Relaxed point defects in CaSn2O3 (Pnma)

Each is one defect in a periodic cell, named by the atoms that it adds and removes. Nearby atoms may have rearranged, and its site needn't be the most stable one. Unless it was free, the lattice is the bulk crystal's, which may come from another functional.

O in place of one Sn atom (Ca16O49Sn31, charge +2), loosely relaxed in r2SCAN+rVV10:
96
Lattice="11.4435 0 0 5.7217 0 -10.7741 0 13.9427 0" pbc="T T T"
Sn 10.093 1.449 -10.543
Sn 15.848 1.434 -10.508
Sn 10.1 5.612 -10.509
Sn 15.822 5.595 -10.518
O 12.55 10.403 -10.385
Ca 7.019 3.533 -10.259
Ca 12.734 3.515 -10.307
O 6.395 12.028 -9.959
O 8.527 1.98 -9.311
O 14.266 2.004 -9.349
O 14.266 5.008 -9.291
O 8.547 5.047 -9.247
O 5.696 1.985 -8.96
O 11.411 1.964 -9.015
O 5.688 5.047 -8.95
O 11.415 5.029 -8.968
O 9.575 10.464 -9.024
O 15.492 10.469 -8.907
Sn 9.939 8.43 -8.37
Sn 15.701 8.399 -8.351
Ca 7.257 10.628 -8.256
Sn 9.96 12.499 -8.35
Sn 15.755 12.565 -8.337
Ca 13.088 10.472 -8.124
Ca 9.923 3.495 -8.013
Ca 15.606 3.498 -8.003
Sn 12.984 1.42 -7.819
Sn 7.26 1.453 -7.761
Sn 12.975 5.511 -7.759
Sn 7.243 5.517 -7.718
O 13.253 3.473 -7.158
O 11.535 8.943 -7.182
O 5.86 8.977 -7.188
O 7.549 3.499 -7.13
O 11.526 11.943 -7.136
O 5.8 12.014 -7.043
O 14.401 8.935 -6.824
O 8.667 8.994 -6.833
O 8.652 11.944 -6.811
O 14.386 11.948 -6.779
Ca 10.217 10.447 -5.869
Ca 4.466 10.464 -5.874
O 4.627 3.449 -5.72
O 10.444 3.457 -5.723
Sn 12.831 8.366 -5.644
Sn 7.123 8.483 -5.64
Sn 7.132 12.501 -5.553
Sn 12.835 12.435 -5.549
Sn 4.421 1.368 -5.154
Sn 10.094 1.393 -5.159
Sn 4.327 5.513 -5.115
Sn 10.103 5.51 -5.139
O 12.526 10.378 -4.95
Ca 7.001 3.464 -4.885
Ca 12.753 3.484 -4.902
O 6.812 10.442 -4.95
O 2.818 1.885 -3.919
O 8.557 1.969 -3.935
O 8.539 4.956 -3.945
O 2.797 4.975 -3.833
O 5.677 1.94 -3.595
O 5.67 4.983 -3.61
O 11.409 5.004 -3.577
O 4.07 10.444 -3.618
O 9.578 10.397 -3.646
O 11.396 1.886 -3.543
Sn 4.428 8.399 -3.089
Sn 9.621 8.371 -3.1
Sn 9.815 12.429 -3.066
Sn 4.183 12.422 -2.934
Ca 7.233 10.487 -2.674
Ca 4.178 3.457 -2.579
Ca 9.883 3.476 -2.594
Ca 1.549 10.043 -2.635
Sn 1.542 1.393 -2.45
Sn 7.26 1.41 -2.404
Sn 7.247 5.516 -2.412
Sn 1.479 5.624 -2.333
O 11.53 8.211 -2.289
O 11.468 11.854 -1.994
O 7.523 3.47 -1.795
O 5.916 8.855 -1.773
O 1.858 3.201 -1.677
O 3.087 8.647 -1.676
O 5.692 11.913 -1.661
O 8.715 8.995 -1.404
O 2.829 11.809 -1.422
O 8.616 11.975 -1.438
O 11.651 8.971 -1.058
Sn 1.264 12.898 -0.819
Ca 4.376 10.235 -0.495
Ca 10.183 10.56 -0.379
O 4.671 3.511 -0.322
O 10.42 3.49 -0.335
Sn 7.175 8.352 -0.178
Sn 7.031 12.486 -0.168

O in place of one Sn atom (Ca16O49Sn31), loosely relaxed in r2SCAN+rVV10:
96
Lattice="11.4435 0 0 5.7217 0 -10.7741 0 13.9427 0" pbc="T T T"
Sn 10.19 1.417 -10.758
Sn 15.897 5.913 -10.696
Sn 12.778 12.461 -10.735
Ca 7.057 3.43 -10.535
Ca 12.861 3.48 -10.523
Sn 16.125 1.009 -10.376
O 12.45 10.422 -10.175
O 15.873 7.755 -9.785
O 6.193 11.599 -9.73
O 14.459 1.911 -9.638
O 8.622 4.958 -9.587
O 14.379 5.043 -9.584
O 8.614 1.961 -9.517
O 5.752 4.995 -9.323
O 11.494 5.003 -9.263
O 11.533 1.954 -9.248
O 5.79 2.011 -8.996
O 15.274 10.396 -8.827
O 9.581 10.492 -8.776
Ca 10.017 3.498 -8.279
Sn 15.826 12.387 -8.255
Ca 15.681 3.543 -8.22
Sn 9.875 8.403 -8.205
Sn 13.104 1.369 -8.066
Sn 7.334 5.557 -8.081
Sn 13.046 5.553 -8.06
Sn 15.66 8.571 -8.053
Sn 9.923 12.545 -8.137
Ca 7.31 10.559 -7.998
Sn 7.425 1.503 -7.866
Ca 12.964 10.466 -7.942
O 13.362 3.462 -7.502
O 7.657 3.558 -7.357
O 11.474 8.92 -7.019
O 5.821 8.972 -7.036
O 11.491 11.964 -6.945
O 5.756 11.911 -6.842
O 8.609 8.986 -6.66
O 14.383 11.888 -6.668
O 14.334 8.872 -6.638
O 8.617 11.965 -6.605
O 4.731 3.48 -5.954
O 10.502 3.469 -6.031
Ca 10.158 10.45 -5.699
Ca 4.394 10.473 -5.5
Sn 10.148 1.433 -5.384
Sn 10.165 5.516 -5.372
Sn 4.465 5.552 -5.357
Sn 12.688 8.304 -5.442
Sn 7.105 8.365 -5.418
Sn 12.854 12.432 -5.404
Sn 4.416 1.402 -5.265
Sn 7.083 12.435 -5.328
Ca 12.83 3.48 -5.192
Ca 7.062 3.496 -5.106
O 12.512 10.341 -4.83
O 6.691 10.37 -4.786
O 8.607 2.011 -4.152
O 2.874 5.007 -4.202
O 8.615 4.959 -4.161
O 2.844 1.995 -4.077
O 11.474 2.007 -3.896
O 5.746 2.009 -3.761
O 5.749 5.004 -3.806
O 11.469 4.97 -3.845
O 9.415 10.598 -3.548
O 3.883 10.633 -3.294
Sn 9.785 8.492 -2.954
Ca 4.19 3.508 -2.829
Ca 9.987 3.457 -2.769
Sn 9.789 12.508 -2.799
Sn 1.58 5.638 -2.668
Sn 4.155 8.432 -2.721
Sn 7.34 1.459 -2.591
Sn 7.351 5.567 -2.627
Sn 4.076 12.631 -2.621
Sn 1.433 1.554 -2.517
Ca 1.549 10.215 -2.451
Ca 7.175 10.507 -2.521
O 1.903 3.54 -1.979
O 7.687 3.517 -1.963
O 11.33 8.88 -1.819
O 11.426 11.806 -1.764
O 5.775 8.948 -1.585
O 5.681 12.021 -1.465
O 8.543 8.984 -1.353
O 2.964 8.926 -1.219
O 8.63 11.927 -1.168
O 2.74 12.038 -1.051
O 10.952 2.359 -0.981
O 4.778 3.458 -0.584
Sn 1.02 12.881 -0.423
Ca 10.255 10.213 -0.304
Ca 4.336 10.415 -0.258
Sn 7.064 8.394 -0.073
Sn 4.45 5.547 -0.027

O in place of one Sn atom (Ca16O49Sn31, charge -2), loosely relaxed in r2SCAN+rVV10:
96
Lattice="11.4435 0 0 5.7217 0 -10.7741 0 13.9427 0" pbc="T T T"
Ca 6.932 3.404 -10.769
Sn 15.894 1.045 -10.731
Ca 12.786 3.545 -10.699
Sn 12.848 8.38 -10.699
Sn 12.867 12.414 -10.594
O 12.492 10.38 -9.998
O 14.293 2.035 -9.755
O 8.536 4.986 -9.783
O 8.56 2.044 -9.71
O 14.314 5.126 -9.73
O 16.064 7.694 -9.58
O 5.692 4.953 -9.505
O 6.239 11.388 -9.525
O 11.424 2.022 -9.394
O 11.406 5.041 -9.429
O 5.657 1.977 -9.244
O 15.276 10.261 -8.613
O 9.63 10.467 -8.631
Ca 15.597 3.527 -8.465
Ca 9.892 3.536 -8.442
Sn 7.242 5.534 -8.265
Sn 7.291 1.446 -8.16
Sn 13.006 1.453 -8.214
Sn 12.959 5.612 -8.213
Sn 4.451 12.317 -8.17
Sn 9.949 8.401 -8.034
Sn 9.988 12.53 -8.02
Sn 4.254 8.439 -7.835
Ca 7.36 10.509 -7.8
Ca 13.046 10.452 -7.764
O 7.567 3.54 -7.56
O 13.271 3.556 -7.618
O 5.855 8.955 -6.819
O 11.524 8.951 -6.827
O 11.537 11.956 -6.789
O 5.806 11.912 -6.685
O 8.679 8.966 -6.486
O 14.417 11.859 -6.474
O 8.677 11.982 -6.475
O 14.368 8.826 -6.421
O 4.7 3.578 -6.194
O 10.401 3.557 -6.194
Sn 10.103 1.503 -5.57
Sn 4.425 5.603 -5.575
Sn 4.384 1.495 -5.517
Sn 10.113 5.592 -5.525
Ca 10.197 10.482 -5.517
Ca 4.463 10.468 -5.398
Ca 7.041 3.53 -5.314
Ca 12.77 3.565 -5.344
Sn 12.712 8.343 -5.229
Sn 7.162 8.378 -5.243
Sn 12.904 12.43 -5.241
Sn 7.136 12.469 -5.21
O 6.821 10.392 -4.643
O 12.55 10.36 -4.618
O 2.837 5.11 -4.41
O 8.562 2.037 -4.318
O 2.831 2.083 -4.338
O 8.549 5.023 -4.339
O 11.438 2.057 -4.105
O 5.704 2.059 -3.99
O 11.416 5.038 -4.01
O 5.701 5.054 -4.036
O 9.561 10.569 -3.342
O 3.983 10.545 -3.198
Ca 9.936 3.507 -2.961
Ca 4.143 3.566 -3.042
Sn 7.269 1.498 -2.77
Sn 12.894 1.55 -2.763
Sn 7.275 5.621 -2.805
Sn 1.543 5.684 -2.816
Sn 9.919 8.483 -2.794
Sn 4.268 8.407 -2.634
Sn 4.169 12.542 -2.475
Sn 9.954 12.504 -2.51
Ca 7.329 10.475 -2.384
O 1.868 3.62 -2.218
O 7.599 3.568 -2.159
Ca 1.653 10.223 -2.231
O 11.451 8.852 -1.626
O 5.89 8.922 -1.471
O 11.582 11.836 -1.483
O 5.813 11.958 -1.353
O 8.65 8.895 -1.175
O 10.786 2.599 -1.122
O 3.082 8.827 -1.099
O 8.711 11.797 -0.979
O 2.905 11.891 -0.929
O 4.716 3.477 -0.794
Sn 4.365 5.553 -0.213
Sn 4.393 1.446 -0.143
Ca 10.387 10.149 -0.081
Ca 4.427 10.342 -0.117
Sn 10.158 6.034 -0.004
Sn 1.255 12.844 -0.036

O in place of one Sn atom (Ca16O49Sn31, charge -4), loosely relaxed in r2SCAN+rVV10:
96
Lattice="11.4435 0 0 5.7217 0 -10.7741 0 13.9427 0" pbc="T T T"
Sn 15.849 1.487 -10.734
Sn 10.032 5.67 -10.7
Sn 12.801 12.472 -10.74
Ca 12.666 3.526 -10.553
Ca 6.984 3.592 -10.558
O 12.483 10.429 -10.16
O 8.477 2.029 -9.698
O 6.271 11.407 -9.731
O 14.244 2.045 -9.574
O 14.2 5.03 -9.608
O 8.487 5.021 -9.487
O 5.673 5.222 -9.352
O 11.348 2.006 -9.251
O 5.689 2.12 -9.195
O 11.344 4.959 -9.224
O 7.635 7.922 -8.922
O 15.364 10.204 -8.793
O 9.559 10.319 -8.828
Sn 4.473 12.264 -8.366
Sn 7.262 1.033 -8.267
Ca 9.721 3.467 -8.253
Ca 15.607 3.624 -8.315
Sn 7.205 6.104 -8.187
Sn 9.793 8.257 -8.228
Sn 9.885 12.349 -8.212
Sn 12.94 1.462 -8.051
Sn 12.899 5.573 -8.058
Ca 7.239 10.116 -8.114
Sn 15.639 8.231 -8.047
Ca 13.049 10.362 -7.923
O 13.26 3.521 -7.43
O 7.951 2.518 -7.02
O 11.494 11.894 -6.992
O 11.498 8.912 -6.933
O 5.779 11.736 -6.906
O 5.721 8.819 -6.795
O 8.64 11.798 -6.666
O 14.378 11.852 -6.69
O 14.336 8.862 -6.563
O 8.706 8.862 -6.51
O 4.715 3.564 -6.087
O 10.386 3.662 -6.039
Ca 10.188 10.386 -5.661
Sn 9.909 1.585 -5.552
Ca 4.407 10.394 -5.62
Sn 4.381 1.503 -5.46
Sn 7.096 12.38 -5.474
Sn 12.858 12.425 -5.462
Sn 4.372 5.623 -5.395
Sn 10.063 5.692 -5.368
Sn 12.732 8.367 -5.384
Ca 7.02 3.545 -5.268
Sn 7.121 8.361 -5.313
Ca 12.667 3.587 -5.193
O 6.787 10.39 -4.729
O 12.521 10.411 -4.733
O 2.805 2.098 -4.287
O 8.517 5.018 -4.186
O 2.79 5.051 -4.199
O 8.518 2.081 -4.132
O 11.356 2.072 -3.961
O 5.653 2.063 -3.898
O 5.642 5.031 -3.865
O 11.368 5.085 -3.835
O 9.556 10.543 -3.45
O 3.969 10.587 -3.391
Ca 4.111 3.547 -2.889
Ca 9.883 3.534 -2.889
Sn 4.287 8.457 -2.859
Sn 12.919 1.472 -2.789
Sn 9.921 8.462 -2.811
Sn 9.909 12.526 -2.776
Sn 7.196 1.51 -2.657
Sn 7.218 5.61 -2.678
Sn 1.51 5.64 -2.636
Sn 4.142 12.545 -2.638
Ca 7.31 10.498 -2.505
Ca 1.608 10.261 -2.385
O 1.769 3.507 -2.065
O 7.502 3.554 -2.011
O 11.529 11.959 -1.681
O 5.874 8.921 -1.61
O 11.417 8.962 -1.635
O 5.767 11.962 -1.5
O 3.057 8.834 -1.369
O 8.638 8.997 -1.245
O 8.673 11.953 -1.167
O 2.875 11.887 -1.094
O 4.632 3.545 -0.642
O 10.377 3.55 -0.613
Ca 4.385 10.296 -0.284
Ca 10.318 10.382 -0.273
Sn 1.256 12.883 -0.205
Sn 4.348 1.492 -0.067
Sn 10.017 5.641 -0.078
Sn 7.116 8.395 -0.042

O in place of one Sn atom (Ca16O49Sn31, charge -3, atomic moments summing to 0.7 μB), loosely relaxed in r2SCAN+rVV10:
96
Lattice="11.4435 0 0 5.7217 0 -10.7741 0 13.9427 0" pbc="T T T"
Sn 15.944 1.037 -10.699
Ca 6.987 3.435 -10.724
Sn 12.816 8.381 -10.711
Ca 12.845 3.605 -10.649
Sn 12.835 12.404 -10.624
O 12.44 10.381 -10.017
O 8.611 2.053 -9.676
O 14.364 2.099 -9.747
O 8.586 5.008 -9.74
O 14.382 5.212 -9.688
O 16.322 7.834 -9.735
O 6.221 11.366 -9.563
O 5.749 4.99 -9.476
O 11.484 2.054 -9.363
O 11.46 5.081 -9.39
O 5.701 2.01 -9.233
O 9.555 10.427 -8.674
O 15.246 10.212 -8.607
Ca 9.947 3.564 -8.413
Ca 15.655 3.585 -8.425
Sn 13.084 1.495 -8.198
Sn 7.287 5.558 -8.219
Sn 13.021 5.67 -8.167
Sn 4.384 12.266 -8.238
Sn 7.325 1.462 -8.135
Sn 9.911 12.483 -8.081
Sn 9.904 8.377 -8.049
Sn 15.569 8.267 -7.884
Ca 7.264 10.431 -7.829
Ca 13.03 10.426 -7.776
O 13.336 3.584 -7.593
O 7.605 3.546 -7.532
O 5.748 8.903 -6.851
O 11.468 11.941 -6.853
O 11.467 8.948 -6.843
O 5.752 11.9 -6.747
O 8.614 8.929 -6.514
O 8.609 11.947 -6.532
O 14.354 11.9 -6.517
O 14.301 8.936 -6.342
O 10.441 3.573 -6.17
O 4.743 3.578 -6.146
Sn 10.134 1.517 -5.553
Ca 10.132 10.471 -5.555
Sn 4.398 1.498 -5.475
Sn 4.484 5.619 -5.484
Sn 10.14 5.61 -5.484
Ca 4.4 10.452 -5.482
Ca 7.058 3.52 -5.282
Ca 12.813 3.58 -5.312
Sn 7.056 8.341 -5.304
Sn 7.073 12.436 -5.262
Sn 12.824 12.455 -5.3
Sn 12.682 8.393 -5.223
O 6.761 10.371 -4.686
O 12.437 10.423 -4.624
O 2.871 5.107 -4.352
O 8.594 2.039 -4.292
O 2.85 2.094 -4.303
O 8.577 5.007 -4.303
O 11.462 2.079 -4.089
O 11.447 5.049 -3.973
O 5.737 2.045 -3.944
O 5.737 5.004 -3.933
O 9.489 10.548 -3.381
O 3.936 10.528 -3.251
Ca 4.156 3.54 -2.991
Ca 9.975 3.514 -2.929
Sn 7.322 5.598 -2.752
Sn 1.573 5.711 -2.78
Sn 9.85 8.465 -2.843
Sn 7.313 1.488 -2.737
Sn 12.855 1.584 -2.68
Sn 4.233 8.403 -2.671
Sn 4.137 12.52 -2.526
Sn 9.919 12.458 -2.527
Ca 7.283 10.457 -2.425
Ca 1.612 10.223 -2.277
O 1.904 3.644 -2.165
O 7.676 3.543 -2.098
O 11.421 8.828 -1.735
O 5.853 8.911 -1.494
O 11.549 11.811 -1.501
O 5.777 11.943 -1.392
O 10.946 2.493 -1.183
O 8.618 8.88 -1.19
O 3.045 8.828 -1.139
O 8.67 11.771 -1.005
O 2.876 11.883 -0.97
O 4.764 3.506 -0.748
Sn 4.414 5.585 -0.174
Sn 4.455 1.468 -0.108
Ca 10.409 10.036 -0.064
Ca 4.388 10.332 -0.147
Sn 1.227 12.823 -0.061
Sn 10.259 6.119 -0.006

O in place of one Sn atom (Ca16O49Sn31, charge -1, atomic moments summing to 0.8 μB), loosely relaxed in r2SCAN+rVV10:
96
Lattice="11.4435 0 0 5.7217 0 -10.7741 0 13.9427 0" pbc="T T T"
Sn 15.9 6.021 -10.764
Ca 7.019 3.409 -10.737
Ca 12.849 3.493 -10.679
Sn 12.812 8.412 -10.712
Sn 16.03 1.038 -10.613
Sn 12.81 12.465 -10.612
O 12.461 10.431 -10.029
O 8.603 4.962 -9.756
O 8.603 1.999 -9.674
O 14.393 1.957 -9.747
O 14.359 5.07 -9.733
O 15.961 7.727 -9.618
O 6.216 11.488 -9.595
O 5.753 4.979 -9.482
O 11.496 1.987 -9.392
O 11.473 5.012 -9.42
O 5.743 2 -9.183
O 9.59 10.486 -8.652
O 15.263 10.314 -8.639
Ca 9.986 3.509 -8.423
Ca 15.657 3.542 -8.423
Sn 13.065 1.402 -8.199
Sn 7.318 5.542 -8.24
Sn 13.025 5.582 -8.213
Sn 7.374 1.489 -8.065
Sn 9.906 8.405 -8.076
Sn 4.365 12.367 -8.126
Sn 9.948 12.545 -8.029
Sn 4.222 8.486 -7.866
Ca 7.312 10.539 -7.858
Ca 12.995 10.458 -7.792
O 13.334 3.506 -7.63
O 7.65 3.547 -7.515
O 11.485 8.945 -6.864
O 5.827 8.969 -6.868
O 11.506 11.959 -6.811
O 5.764 11.91 -6.708
O 8.628 8.98 -6.532
O 14.388 11.871 -6.486
O 8.632 11.982 -6.494
O 14.342 8.851 -6.446
O 4.751 3.548 -6.158
O 10.467 3.519 -6.175
Ca 10.15 10.473 -5.562
Sn 4.425 1.463 -5.491
Sn 10.14 1.473 -5.541
Sn 4.468 5.582 -5.54
Sn 10.155 5.552 -5.5
Ca 4.417 10.466 -5.371
Ca 7.081 3.518 -5.267
Ca 12.811 3.521 -5.34
Sn 12.677 8.33 -5.274
Sn 7.129 8.374 -5.282
Sn 12.855 12.423 -5.252
Sn 7.098 12.447 -5.219
O 6.746 10.378 -4.656
O 12.501 10.352 -4.654
O 2.874 5.058 -4.391
O 2.857 2.036 -4.317
O 8.598 2.02 -4.294
O 8.605 4.993 -4.298
O 11.471 2.031 -4.07
O 5.733 2.034 -3.959
O 5.74 5.031 -3.992
O 11.458 4.998 -3.984
O 9.471 10.61 -3.389
O 3.922 10.583 -3.17
Ca 4.182 3.53 -3.014
Ca 9.979 3.472 -2.917
Sn 7.321 5.605 -2.777
Sn 1.59 5.65 -2.815
Sn 9.841 8.507 -2.806
Sn 1.486 1.526 -2.74
Sn 7.306 1.481 -2.748
Sn 4.204 8.408 -2.599
Sn 9.872 12.519 -2.602
Sn 4.114 12.597 -2.513
Ca 7.234 10.514 -2.401
Ca 1.593 10.212 -2.276
O 1.908 3.577 -2.193
O 7.649 3.546 -2.132
O 11.371 8.877 -1.645
O 11.502 11.821 -1.579
O 5.826 8.956 -1.465
O 5.743 12.016 -1.366
O 8.586 8.97 -1.203
O 10.865 2.501 -1.089
O 3.024 8.885 -1.082
O 8.66 11.897 -1.022
O 2.817 11.984 -0.95
O 4.761 3.464 -0.767
Sn 4.432 5.541 -0.188
Sn 1.128 12.85 -0.18
Sn 4.444 1.434 -0.131
Ca 10.298 10.212 -0.122
Ca 4.378 10.411 -0.138

O in place of one Sn atom (Ca16O49Sn31, charge +1, atomic moments summing to 0.8 μB), loosely relaxed in r2SCAN+rVV10:
96
Lattice="11.4435 0 0 5.7217 0 -10.7741 0 13.9427 0" pbc="T T T"
Sn 10.104 1.426 -10.566
Sn 15.83 5.544 -10.576
Sn 10.114 5.574 -10.565
Sn 15.863 1.391 -10.51
Ca 7.026 3.492 -10.305
Ca 12.74 3.48 -10.347
O 12.531 10.427 -10.338
O 6.358 12.01 -9.911
O 14.271 1.973 -9.374
O 14.271 4.97 -9.36
O 8.529 1.952 -9.341
O 8.555 4.997 -9.33
O 5.7 1.966 -8.972
O 11.412 1.952 -9.034
O 5.689 5.005 -9.021
O 11.415 4.993 -9.019
O 9.572 10.455 -8.995
O 15.456 10.465 -8.88
Sn 9.918 8.419 -8.337
Sn 15.685 8.393 -8.327
Sn 9.949 12.484 -8.321
Sn 15.728 12.551 -8.301
Ca 7.244 10.601 -8.221
Ca 13.07 10.465 -8.081
Ca 9.919 3.484 -8.041
Ca 15.607 3.488 -8.037
Sn 7.267 1.447 -7.768
Sn 12.986 1.409 -7.83
Sn 7.255 5.532 -7.81
Sn 12.985 5.528 -7.829
O 7.557 3.502 -7.18
O 13.261 3.474 -7.201
O 5.836 8.978 -7.171
O 11.513 8.937 -7.148
O 11.507 11.937 -7.097
O 5.778 12.002 -7.015
O 14.387 8.93 -6.79
O 8.645 8.991 -6.812
O 8.632 11.937 -6.794
O 14.368 11.936 -6.741
O 4.655 3.448 -5.762
Ca 10.19 10.434 -5.828
Ca 4.454 10.455 -5.825
O 10.449 3.455 -5.75
Sn 7.095 8.442 -5.619
Sn 12.812 8.355 -5.604
Sn 12.819 12.429 -5.509
Sn 7.116 12.489 -5.524
Sn 4.436 1.373 -5.199
Sn 10.097 1.385 -5.199
Sn 4.352 5.537 -5.161
Sn 10.121 5.53 -5.174
Ca 7.013 3.478 -4.933
Ca 12.759 3.496 -4.937
O 6.799 10.43 -4.933
O 12.507 10.374 -4.92
O 2.832 1.921 -3.984
O 8.562 1.975 -3.97
O 8.555 4.958 -3.983
O 2.814 4.992 -3.882
O 11.404 1.881 -3.588
O 5.686 1.955 -3.629
O 5.684 4.994 -3.646
O 11.425 5.01 -3.602
O 9.575 10.409 -3.596
O 4.017 10.53 -3.574
Sn 4.39 8.442 -3.057
Sn 9.648 8.362 -3.035
Sn 9.809 12.447 -3.044
Sn 4.161 12.491 -2.869
Ca 7.239 10.502 -2.664
Ca 4.183 3.47 -2.627
Ca 9.898 3.472 -2.642
Ca 1.546 10.079 -2.581
Sn 1.568 1.385 -2.515
Sn 7.264 5.533 -2.451
Sn 7.266 1.427 -2.438
Sn 1.508 5.631 -2.367
O 11.548 8.238 -2.196
O 11.453 11.875 -1.963
O 7.541 3.484 -1.829
O 5.912 8.889 -1.758
O 1.877 3.196 -1.722
O 3.09 8.719 -1.605
O 5.698 11.941 -1.638
O 8.712 9.01 -1.352
O 8.602 11.999 -1.413
O 2.819 11.857 -1.347
O 11.671 9.032 -0.973
Sn 1.226 12.925 -0.771
Ca 4.38 10.271 -0.462
O 10.43 3.419 -0.39
O 4.69 3.471 -0.377
Ca 10.167 10.586 -0.343
Sn 7.147 8.379 -0.159
Sn 7.031 12.497 -0.134
